Relaxed structures from a DFT study of an O vacancy near the interface of amorphous Al2O3 on amorphous In3GaZn2O8

They can include metastable forms and reference structures, such as a clean host or a free molecule. Learned potentials proposed many of the starting structures, and made any amorphous part.

A periodic cell (Al52Ga10In30O157Zn20, charge +2), relaxed in r2SCAN:
269
Lattice="11 0 0 0 11 0 0 0 26.1985" pbc="T T T"
O 0.396 10.128 0.221
In 8.352 3.424 0.317
O 7.571 9.406 0.312
In 2.586 3.735 0.615
O 5.619 7.099 0.646
Zn 3.536 0.353 0.734
Zn 6.867 0.152 0.795
O 9.398 5.07 0.965
Ga 5.798 5.198 1.042
In 3.536 7.439 1.084
In 9.459 9.135 1.143
O 5.989 3.114 1.169
O 1.394 7.777 1.19
O 3.922 5.188 1.443
In 0.206 6.048 1.385
Zn 0.086 2.383 1.592
O 9.211 2.191 1.73
O 3.327 9.699 1.722
O 3.355 2.015 1.921
Zn 1.381 9.733 1.997
O 1.113 3.929 2.25
O 9.599 7.43 2.412
O 5.963 10.969 2.532
O 0.902 0.755 2.657
O 6.735 5.576 2.687
Zn 8.674 5.611 2.659
O 9.005 10.431 2.745
In 5.375 2.047 2.822
O 4.076 7.302 3.136
Zn 4.193 5.189 3.412
Ga 2.406 1.513 3.462
In 4.431 9.487 3.487
Zn 9.004 2.649 3.554
Ga 10.454 0.004 3.749
O 0.732 6.492 3.672
O 0.433 9.388 3.778
O 7.242 1.92 3.897
O 9.651 4.443 4.083
Ga 10.384 7.739 4.111
O 3.752 0.441 4.234
O 4.825 3.538 4.237
In 7.416 10.675 4.229
In 0.812 4.416 4.29
In 6.668 6.805 4.412
Zn 2.503 7.15 4.35
O 6.143 8.945 4.627
O 10.131 1.506 4.741
O 2.727 5.277 4.821
O 1.886 2.587 4.875
O 8.72 7.193 4.992
O 3.2 8.738 5.28
In 6.536 2.816 5.625
O 7.094 4.881 5.579
Zn 1.46 9.412 5.621
O 9.065 10.154 5.597
Zn 4.615 0.522 5.936
O 5.241 6.572 5.912
O 0.095 8.024 5.995
O 6.721 0.573 6.12
In 3.412 3.819 6.051
In 9.097 4.848 6.096
Zn 1.208 1.677 6.493
O 4.743 2.311 6.623
O 0.282 4.649 6.616
In 9.334 0.971 6.652
In 4.93 8.393 6.656
O 0.861 10.794 6.745
O 8.323 2.917 6.837
In 9.002 8.417 6.825
Zn 0.288 6.478 6.956
Zn 6.037 5.352 7.184
O 4.675 10.296 7.423
O 9.367 6.378 7.59
O 2.302 2.874 7.653
O 10.748 1.974 7.751
O 7.127 8.758 7.777
O 4.313 4.639 7.9
In 6.668 10.884 8.182
Ga 0.627 10.152 8.446
O 8.59 0.574 8.688
In 4.124 2.484 8.667
In 0.555 3.579 8.659
O 2.074 9.017 8.707
O 10.136 9.008 8.65
O 4.714 7.661 8.784
In 7.929 2.849 8.902
O 6.922 4.883 8.864
O 6.095 1.783 9.052
Zn 8.676 5.67 9.235
In 3.907 9.814 9.334
O 3.455 0.799 9.69
O 9.655 4.021 9.716
In 4.617 5.55 9.722
In 6.57 8.013 9.723
O 0.446 0.17 9.962
O 5.91 9.959 10.174
Ga 9.943 8.264 10.323
O 1.662 3.99 10.389
O 8.408 7.219 10.417
Zn 1.966 8.107 10.376
O 4.522 3.49 10.587
In 9.529 0.501 10.67
O 0.332 7.181 10.792
Zn 2.06 0.426 10.933
O 8.025 2.061 10.94
O 3.064 6.579 10.895
Zn 5.999 2.114 11.03
O 5.901 6.473 11.187
O 2.807 9.592 11.527
Ga 2.973 3.258 11.569
O 9.622 9.583 11.62
In 9.322 3.436 11.829
In 1.326 5.59 11.768
Zn 5.451 10.362 12.094
Zn 7.705 6.457 12.193
O 2.307 1.735 12.326
O 10.3 1.573 12.4
In 4.382 7.003 12.503
O 5.406 1.163 12.553
O 7.819 4.622 12.65
O 10.787 4.596 12.684
O 3.013 4.646 12.793
O 5.573 8.685 12.889
Ga 0.846 1.487 13.423
Ga 9.776 8.929 13.358
O 8.345 7.751 13.494
In 2.308 9.33 13.542
O 0.437 8.183 13.766
O 3.142 7.457 14.005
Ga 5.957 1.712 14.239
O 5.615 3.611 14.189
Al 7.396 4.129 14.308
O 7.782 2.323 14.397
Al 10.909 4.3 14.407
O 1.204 10.94 14.353
Zn 3.823 4.289 14.481
In 6.816 8.734 14.572
O 0.632 2.737 14.734
O 1.112 5.456 14.847
O 9.386 10.018 14.841
O 6.439 10.779 14.772
O 9.292 4.521 15.053
Al 0.649 7.114 15.182
In 8.995 1.031 15.442
O 7.078 5.611 15.372
O 2.977 9.439 15.586
O 3.897 5.79 15.859
O 10.012 7.259 15.898
Al 3.526 7.689 15.891
O 5.475 7.705 15.913
O 5.201 1.605 16.033
Al 8.758 5.964 15.985
Al 1.693 10.526 16.126
O 2.861 3.507 16.199
Al 9.605 8.985 16.341
Al 5.598 5.868 16.428
Al 6.087 0.136 16.475
Al 2.128 5.247 16.502
O 1.838 7.136 16.451
Al 1.076 2.591 16.552
O 7.895 8.536 16.555
O 1.938 1.096 16.812
O 10.248 2.017 16.794
O 0.193 9.718 16.876
O 7.781 0.339 16.999
Al 4.388 2.883 16.985
O 0.434 4.245 17.071
O 5.566 4.21 17.276
O 5.379 9.846 17.403
Al 9.657 3.583 17.479
Al 6.403 8.282 17.498
O 8.747 5.155 17.556
O 7.902 2.878 17.868
O 3.845 7.769 17.872
O 6.516 6.436 17.956
Al 7.128 4.46 18.137
O 2.511 10.24 18.198
O 2.405 5.289 18.299
Al 4.002 9.412 18.404
Al 7.819 1.256 18.499
O 4.049 2.023 18.469
Al 0.76 9.609 18.629
Al 2.416 1.08 18.704
O 1.308 2.544 18.736
Al 2.605 6.94 18.837
Al 1.034 4.368 19.05
O 6.331 0.609 19.206
O 1.247 8.001 19.163
O 6.742 8.569 19.245
O 10.066 9.097 19.239
O 10.071 3.483 19.263
O 0.712 0.198 19.54
O 9.238 0.903 19.475
O 10.958 5.736 19.488
Al 10.799 1.851 19.57
Al 7.139 6.841 19.692
O 7.406 4.76 19.886
Al 10.602 7.442 19.924
Al 4.928 1.552 19.979
Al 9.346 5.055 20.026
O 8.846 6.829 20.051
O 4.456 9.377 20.169
Al 6.301 9.989 20.341
Al 9.418 10.332 20.29
O 3.243 0.859 20.425
O 3.368 6.767 20.447
O 1.825 4.267 20.821
O 5.817 2.848 20.934
O 5.863 6.413 20.871
O 7.908 10.193 21.101
O 0.408 1.896 21.277
Al 6.047 4.664 21.309
Al 4.737 7.765 21.252
O 5.474 0.374 21.436
Al 0.91 0.178 21.463
Al 3.718 10.469 21.526
Al 2.898 5.486 21.555
O 0.077 7.431 21.644
O 2.019 9.8 21.565
O 9.704 4.689 21.735
O 10.372 10.381 21.749
O 6.098 8.777 21.959
Al 1.376 3.084 22.063
O 4.311 4.588 22.185
Al 6.379 1.715 22.251
Al 1.655 8.13 22.39
Al 0.102 5.749 22.554
O 3.589 8.225 22.579
O 8.082 2.127 22.674
O 1.878 6.293 22.733
Al 7.524 9.467 22.666
O 7.113 4.764 22.815
Al 8.675 3.855 22.905
O 2.771 2.401 22.972
O 0.662 4.049 23.287
O 0.974 0.419 23.444
Al 10.435 9.952 23.443
O 3.909 10.86 23.353
Al 4.112 3.421 23.518
O 8.968 8.827 23.48
O 7.006 10.943 23.646
O 5.547 2.364 23.688
Al 2.606 0.882 23.886
O 0.738 8.787 23.882
O 10.146 5.933 24.028
O 5.006 6.359 24.132
Al 8.327 1.182 24.211
Al 4.128 7.826 24.199
Al 6.56 5.685 24.251
Al 5.353 10.707 24.374
O 9.266 3.482 24.54
Al 9.308 7.356 24.497
O 9.774 0.247 24.569
O 5.386 9.005 24.826
Al 10.966 4.094 24.901
O 7.592 7.027 24.851
Al 0.452 0.699 25.342
O 4.016 3.382 25.301
O 2.821 8.03 25.35
O 2.284 0.793 25.572
Al 5.677 2.556 25.605
O 6.609 4.518 25.59
O 7.433 1.704 25.651
Al 1.033 8.452 25.651
O 5.165 0.699 25.848
O 0.303 2.434 25.817
Al 6.576 8.135 25.831
O 10.27 7.838 25.886
O 1.112 5.005 25.951

A periodic cell (Al52Ga10In30O157Zn20), relaxed in r2SCAN:
269
Lattice="11 0 0 0 11 0 0 0 26.1985" pbc="T T T"
O 0.346 10.072 0.233
O 7.571 9.429 0.314
In 8.246 3.43 0.446
Zn 3.552 0.304 0.749
In 2.584 3.685 0.684
O 5.55 7.158 0.654
Zn 6.906 0.194 0.787
O 9.357 5.068 0.914
Ga 5.752 5.254 1.032
In 3.466 7.445 1.102
O 5.983 3.103 1.175
O 1.326 7.739 1.158
In 9.443 9.076 1.156
O 3.892 5.185 1.444
In 0.189 5.974 1.418
O 9.184 2.12 1.724
Zn 0.069 2.231 1.68
O 3.285 9.66 1.738
O 3.332 1.958 1.939
Zn 1.338 9.693 2.048
O 1.086 3.819 2.264
O 9.608 7.388 2.408
O 5.959 10.95 2.494
O 6.704 5.595 2.65
Zn 8.648 5.598 2.642
O 0.888 0.655 2.725
In 5.362 2.008 2.837
O 9.009 10.369 2.779
O 4.027 7.282 3.142
Zn 4.196 5.169 3.426
Ga 2.393 1.442 3.509
In 4.405 9.441 3.505
Zn 9 2.584 3.571
O 0.75 6.403 3.588
O 0.438 9.293 3.831
O 7.232 1.871 3.9
Ga 10.405 10.869 3.911
O 9.585 4.411 3.961
Ga 10.422 7.625 4.139
O 3.788 0.398 4.227
O 4.838 3.51 4.23
In 7.41 10.643 4.242
In 0.787 4.342 4.309
In 6.672 6.777 4.416
Zn 2.48 7.098 4.408
O 6.143 8.911 4.598
O 10.143 1.48 4.761
O 2.735 5.222 4.794
O 1.907 2.51 4.925
O 8.716 7.136 4.969
O 3.172 8.705 5.31
O 7.082 4.831 5.56
O 9.148 10.149 5.59
In 6.546 2.75 5.654
Zn 1.405 9.289 5.762
O 5.24 6.539 5.896
Zn 4.603 0.449 5.96
In 9.1 4.876 6.013
O 0.116 7.811 6.007
O 6.703 0.507 6.113
In 3.435 3.808 6.064
O 0.172 4.615 6.346
Zn 1.246 1.676 6.634
O 4.728 2.248 6.61
In 9.45 0.98 6.726
In 4.933 8.353 6.665
O 8.332 2.881 6.832
In 9.092 8.353 6.83
O 0.818 10.768 6.825
Zn 6.072 5.325 7.177
Zn 0.441 6.345 7.308
O 4.671 10.238 7.447
O 9.338 6.327 7.575
O 2.325 2.934 7.682
O 7.191 8.748 7.735
O 10.789 2.072 7.885
O 4.392 4.576 7.896
In 6.675 10.86 8.191
Ga 0.672 10.059 8.533
In 0.6 3.841 8.609
O 8.622 0.555 8.7
In 4.136 2.424 8.667
O 2.088 8.895 8.706
O 10.141 8.986 8.691
O 4.777 7.616 8.754
In 7.987 2.849 8.903
O 6.914 4.895 8.908
O 6.135 1.785 9.043
Zn 8.685 5.697 9.249
Zn 1.753 7.042 9.236
In 3.882 9.65 9.37
O 3.452 0.691 9.601
O 9.63 4.056 9.739
In 6.648 8.017 9.681
In 4.757 5.446 9.751
O 0.512 0.036 10.075
O 5.918 9.942 10.128
Ga 10.025 8.248 10.384
O 1.558 3.89 10.502
O 8.457 7.228 10.461
O 4.506 3.414 10.603
In 9.581 0.51 10.681
O 3.076 6.474 10.7
O 0.435 7.201 10.797
Zn 2.164 0.374 10.94
Zn 6.045 2.088 11.023
O 8.064 2.066 10.953
O 5.905 6.553 11.172
Ga 2.934 3.221 11.574
O 3.293 9.635 11.694
O 9.623 9.585 11.656
In 9.347 3.487 11.82
In 1.353 5.614 11.788
Zn 5.297 10.402 12.044
Zn 7.651 6.5 12.219
In 4.27 7.461 12.169
O 10.314 1.607 12.418
O 2.364 1.65 12.352
O 5.425 1.198 12.568
O 7.844 4.657 12.708
O 10.74 4.69 12.733
O 2.906 4.566 12.818
O 5.781 8.741 12.812
Ga 0.868 1.511 13.412
Ga 9.773 8.926 13.377
In 2.281 9.368 13.537
O 8.395 7.702 13.581
O 0.445 8.219 13.806
O 3.215 7.517 13.919
O 5.619 3.625 14.232
Ga 5.964 1.716 14.251
Al 7.375 4.138 14.331
O 7.788 2.347 14.422
Al 10.928 4.332 14.426
Zn 3.864 4.395 14.412
O 1.188 10.962 14.369
In 6.848 8.768 14.565
O 0.675 2.772 14.718
O 6.458 10.807 14.808
O 1.127 5.496 14.866
O 9.381 10.027 14.858
O 9.357 4.493 15.224
Al 0.656 7.144 15.208
In 9.017 1.046 15.429
O 7.109 5.609 15.417
O 2.991 9.47 15.582
O 3.912 5.825 15.835
Al 3.555 7.718 15.818
O 5.492 7.734 15.907
Al 8.772 6.007 16.033
O 10.04 7.287 15.956
O 5.219 1.628 16.058
Al 1.709 10.555 16.127
O 2.874 3.54 16.209
Al 5.604 5.899 16.425
O 1.882 7.178 16.438
Al 9.61 9.015 16.367
Al 6.114 0.169 16.506
Al 1.117 2.626 16.528
Al 2.162 5.275 16.493
O 7.907 8.543 16.581
O 1.967 1.127 16.81
O 10.28 2.039 16.769
O 0.206 9.757 16.879
O 7.82 0.357 17.01
Al 4.395 2.916 16.978
O 0.472 4.273 17.064
O 5.558 4.248 17.284
Al 9.67 3.64 17.371
O 5.388 9.874 17.412
Al 6.397 8.303 17.499
O 8.763 5.221 17.627
O 7.909 2.926 17.807
O 3.868 7.787 17.883
O 6.508 6.465 17.961
Al 7.125 4.496 18.131
O 2.518 10.279 18.205
O 2.417 5.321 18.299
Al 4 9.433 18.391
Al 7.835 1.318 18.479
O 4.063 2.075 18.48
Al 0.767 9.651 18.627
Al 2.438 1.127 18.703
O 1.33 2.577 18.745
Al 2.608 6.973 18.833
Al 1.021 4.4 19.016
O 6.338 0.671 19.171
O 10.086 3.517 19.183
O 1.249 8.042 19.152
O 6.728 8.595 19.25
O 10.059 9.135 19.216
O 10.961 5.788 19.427
O 0.703 0.23 19.54
O 9.24 0.954 19.467
Al 10.804 1.897 19.549
Al 7.123 6.865 19.698
O 7.386 4.788 19.881
Al 9.343 5.08 19.924
Al 10.59 7.476 19.895
Al 4.948 1.609 19.994
O 8.838 6.859 20.029
O 4.439 9.411 20.162
Al 6.286 10.034 20.314
Al 9.411 10.375 20.267
O 3.234 0.917 20.426
O 3.335 6.799 20.466
O 1.776 4.315 20.849
O 5.846 6.442 20.881
O 5.828 2.876 20.98
O 7.894 10.239 21.067
O 0.391 1.927 21.27
Al 6.057 4.685 21.33
Al 4.719 7.8 21.258
O 5.471 0.415 21.395
Al 0.897 0.209 21.461
Al 3.715 10.527 21.497
O 9.753 4.677 21.614
Al 2.863 5.522 21.581
O 0.059 7.47 21.616
O 2.017 9.832 21.554
O 10.356 10.408 21.734
O 6.071 8.829 21.957
Al 1.319 3.128 22.081
O 4.284 4.623 22.203
Al 6.436 1.706 22.312
Al 1.627 8.162 22.382
Al 0.023 5.776 22.509
O 3.554 8.223 22.588
O 8.107 2.294 22.677
Al 7.477 9.579 22.653
O 7.116 4.864 22.839
O 1.798 6.303 22.757
O 2.718 2.456 23.009
Al 8.763 4.101 22.971
O 0.556 4.05 23.333
O 3.91 10.908 23.313
O 0.971 0.445 23.423
Al 10.373 9.98 23.427
Al 4.091 3.45 23.532
O 8.897 8.89 23.468
O 6.949 0.08 23.554
O 5.528 2.41 23.698
O 9.753 5.89 23.777
Al 2.597 0.899 23.876
O 0.688 8.818 23.863
Al 8.522 1.525 24.25
O 4.936 6.38 24.165
Al 4.093 7.867 24.215
Al 6.503 5.738 24.27
Al 5.351 10.768 24.347
Al 9.188 7.381 24.441
O 9.78 0.304 24.556
O 9.289 3.334 24.588
O 5.352 9.064 24.82
O 7.499 7.094 24.871
Al 0.023 3.84 24.994
O 3.979 3.372 25.323
O 2.77 8.046 25.346
Al 0.476 0.595 25.353
O 2.301 0.656 25.553
O 7.423 1.743 25.644
Al 5.65 2.553 25.605
O 6.574 4.568 25.607
Al 0.977 8.426 25.635
O 5.154 0.718 25.844
O 10.222 7.788 25.801
O 0.368 2.301 25.884
Al 6.517 8.201 25.857
O 1.062 4.914 25.964

A periodic cell (Al52Ga10In30O157Zn20), relaxed in r2SCAN:
269
Lattice="11 0 0 0 11 0 0 0 26.1985" pbc="T T T"
O 0.354 10.064 0.222
O 7.564 9.454 0.268
In 8.255 3.497 0.419
O 5.559 7.167 0.639
In 2.584 3.729 0.658
Zn 6.941 0.214 0.804
Zn 3.592 0.326 0.767
O 9.302 5.135 1.012
Ga 5.759 5.272 1.044
O 5.996 3.165 1.145
In 3.48 7.447 1.114
In 9.423 9.078 1.102
O 1.333 7.73 1.162
O 3.886 5.209 1.426
In 0.155 6.004 1.455
Zn 0.066 2.407 1.649
O 9.197 2.208 1.72
O 3.291 9.666 1.737
O 3.312 2.015 1.916
Zn 1.355 9.702 1.981
O 1.077 3.957 2.296
O 9.539 7.454 2.424
O 5.884 0.037 2.454
O 0.883 0.773 2.587
O 8.9 10.456 2.626
O 6.619 5.624 2.713
Zn 8.556 5.687 2.724
In 5.365 2.072 2.779
O 3.978 7.266 3.171
Zn 4.141 5.147 3.422
Ga 2.354 1.545 3.486
Ga 10.368 0.049 3.562
Zn 8.917 2.701 3.551
In 4.321 9.453 3.555
O 0.665 6.511 3.652
O 0.323 9.419 3.698
O 7.201 1.933 3.913
O 9.512 4.474 4.046
O 4.782 3.496 4.165
Ga 10.285 7.715 4.155
In 7.3 10.682 4.183
O 3.575 0.365 4.261
In 0.694 4.441 4.361
Zn 2.418 7.099 4.403
O 6.115 8.928 4.439
In 6.497 6.832 4.508
O 10.065 1.474 4.63
O 2.704 5.235 4.81
O 1.789 2.555 4.925
O 8.599 7.14 4.989
O 3.053 8.708 5.309
Zn 1.28 9.448 5.454
In 6.362 2.877 5.596
O 6.962 4.965 5.648
O 8.874 10.154 5.599
O 6.407 0.535 6.004
Zn 4.371 0.571 5.997
O 10.901 8.075 5.976
In 9.038 4.962 6.108
O 5.116 6.696 6.087
In 3.123 3.904 6.263
O 0.179 4.942 6.364
In 9.191 1.036 6.507
Zn 1.195 1.539 6.565
O 4.552 2.412 6.608
O 8.149 2.94 6.768
In 8.838 8.394 6.818
In 4.521 8.403 6.926
O 1.056 10.613 6.931
Zn 5.901 5.382 7.274
Zn 0.397 6.637 7.302
O 10.619 2.096 7.469
O 4.359 10.378 7.559
O 9.311 6.448 7.683
O 2.136 2.787 7.773
O 6.945 8.684 7.764
O 4.169 4.685 8.037
In 6.454 10.823 8.044
Ga 0.796 9.331 8.22
O 8.379 0.568 8.413
In 4.004 2.475 8.702
O 10.007 9.197 8.838
In 7.781 2.799 8.864
O 6.812 4.825 8.905
O 5.964 1.732 8.965
O 4.386 7.957 9.019
In 0.366 3.046 9.108
Zn 8.61 5.598 9.282
Zn 1.941 7.354 9.498
O 9.429 3.866 9.74
In 6.483 8.084 9.782
O 1.749 9.575 9.802
In 3.889 9.968 9.781
O 3.295 0.948 9.918
In 4.634 5.252 9.987
O 6.038 10.107 10.136
In 9.27 0.106 10.224
O 10.892 1.333 10.344
O 1.781 3.848 10.386
O 8.362 7.22 10.401
Ga 10.009 8.083 10.373
Zn 1.548 0.449 10.602
O 0.322 6.881 10.647
O 4.54 3.273 10.697
Zn 5.909 1.687 10.947
O 7.935 1.692 10.9
O 3.026 6.446 10.886
O 5.873 6.476 11.107
Ga 2.921 2.91 11.591
O 9.78 9.53 11.563
In 9.179 2.998 11.886
In 1.327 5.415 11.856
O 3.696 9.533 11.967
Zn 7.721 6.448 12.162
In 4.371 7.465 12.241
O 2.097 1.403 12.268
O 10.83 3.994 12.445
O 7.91 4.586 12.619
O 5.316 1.196 12.682
O 6.163 8.491 12.717
Zn 5.505 10.303 12.734
O 2.914 4.29 12.808
O 10.002 1.405 13.28
Ga 9.883 8.966 13.328
O 8.659 7.571 13.512
Ga 0.822 1.47 13.557
In 2.435 9.467 13.623
O 0.594 8.402 13.749
O 0.836 5.698 14.022
O 3.348 7.521 13.992
Ga 5.883 2.016 14.199
O 5.644 3.865 14.248
Al 10.931 4.232 14.171
Al 7.477 4.219 14.29
O 7.692 2.417 14.438
Zn 3.833 4.509 14.383
O 1.335 10.99 14.537
In 7.083 8.507 14.59
O 0.94 2.899 14.716
O 6.332 10.468 14.656
O 9.394 9.94 14.84
Al 0.72 7.116 14.967
O 9.422 4.485 15.067
In 9.134 1.084 15.199
O 7.246 5.701 15.366
O 3.041 9.394 15.703
Al 3.612 7.647 15.846
O 5.236 1.571 15.931
O 4.026 5.784 15.912
O 10.178 7.271 15.877
Al 8.941 5.983 15.958
O 5.588 7.692 15.952
O 1.898 6.898 16.229
Al 1.805 10.547 16.243
Al 6.135 0.062 16.284
O 2.999 3.538 16.274
Al 9.736 8.978 16.328
Al 5.741 5.869 16.41
Al 1.218 2.654 16.478
O 8.048 8.476 16.628
O 10.382 2.076 16.671
Al 2.355 5.204 16.698
O 7.817 0.405 16.785
O 2.045 1.157 16.873
Al 4.529 2.876 16.948
O 0.275 9.743 16.927
O 0.637 4.327 17.023
O 5.716 4.193 17.228
Al 9.764 3.602 17.367
O 5.477 9.861 17.397
O 8.871 5.186 17.544
Al 6.509 8.289 17.498
O 8.027 2.901 17.81
O 3.832 7.77 17.867
O 6.593 6.426 17.975
Al 7.248 4.469 18.116
O 2.577 10.281 18.218
Al 7.901 1.246 18.336
Al 4.067 9.423 18.35
O 4.193 2.051 18.452
O 2.53 5.318 18.452
Al 2.531 1.156 18.708
Al 0.821 9.645 18.666
O 1.418 2.595 18.814
Al 2.686 6.981 18.951
Al 1.087 4.391 19.086
O 6.455 0.635 19.166
O 10.184 3.517 19.17
O 1.308 8.027 19.164
O 6.8 8.573 19.252
O 10.129 9.119 19.263
O 9.31 0.911 19.362
O 0.022 5.781 19.445
Al 10.869 1.878 19.537
O 0.765 0.228 19.563
Al 7.19 6.841 19.697
O 7.478 4.768 19.872
Al 9.414 5.064 19.947
Al 10.643 7.467 19.91
Al 5.06 1.584 19.968
O 8.902 6.838 20.041
O 4.507 9.396 20.143
Al 6.358 10.032 20.288
Al 9.461 10.382 20.261
O 3.33 0.921 20.404
O 3.404 6.811 20.552
O 1.811 4.34 20.91
O 5.908 6.426 20.877
O 5.896 2.869 20.972
O 7.951 10.243 21.069
O 0.415 1.928 21.28
Al 6.118 4.671 21.322
Al 4.8 7.803 21.297
O 5.546 0.403 21.386
Al 0.932 0.213 21.464
Al 3.774 10.525 21.48
O 9.82 4.656 21.628
Al 2.92 5.523 21.649
O 0.131 7.455 21.626
O 2.063 9.85 21.553
O 10.391 10.422 21.741
O 6.141 8.821 21.971
Al 1.347 3.119 22.097
O 4.341 4.602 22.213
Al 6.492 1.706 22.304
Al 1.681 8.175 22.396
Al 0.088 5.775 22.526
O 3.602 8.277 22.596
O 8.155 2.302 22.692
Al 7.535 9.594 22.655
O 7.164 4.868 22.833
O 1.861 6.322 22.814
O 2.743 2.432 23.009
Al 8.806 4.108 22.98
O 0.612 4.061 23.348
O 3.96 10.927 23.299
O 0.993 0.435 23.435
Al 10.427 10.009 23.437
Al 4.125 3.418 23.519
O 8.953 8.91 23.473
O 7.006 0.093 23.568
O 5.569 2.399 23.691
O 9.789 5.896 23.769
Al 2.627 0.874 23.879
O 0.725 8.821 23.867
O 4.973 6.423 24.116
Al 6.528 5.76 24.245
Al 4.113 7.897 24.223
Al 8.532 1.512 24.263
Al 5.39 10.794 24.349
Al 9.217 7.389 24.423
O 9.814 0.322 24.58
O 9.324 3.359 24.608
O 7.524 7.117 24.849
O 5.359 9.092 24.824
Al 0.055 3.853 24.988
O 3.999 3.384 25.305
Al 0.511 0.605 25.376
O 2.791 8.042 25.357
O 2.332 0.626 25.557
Al 5.673 2.57 25.594
O 6.592 4.608 25.59
Al 0.997 8.408 25.631
O 7.447 1.771 25.657
O 5.176 0.747 25.84
O 10.241 7.774 25.798
Al 6.524 8.21 25.837
O 0.436 2.328 25.878
O 1.035 4.945 25.981
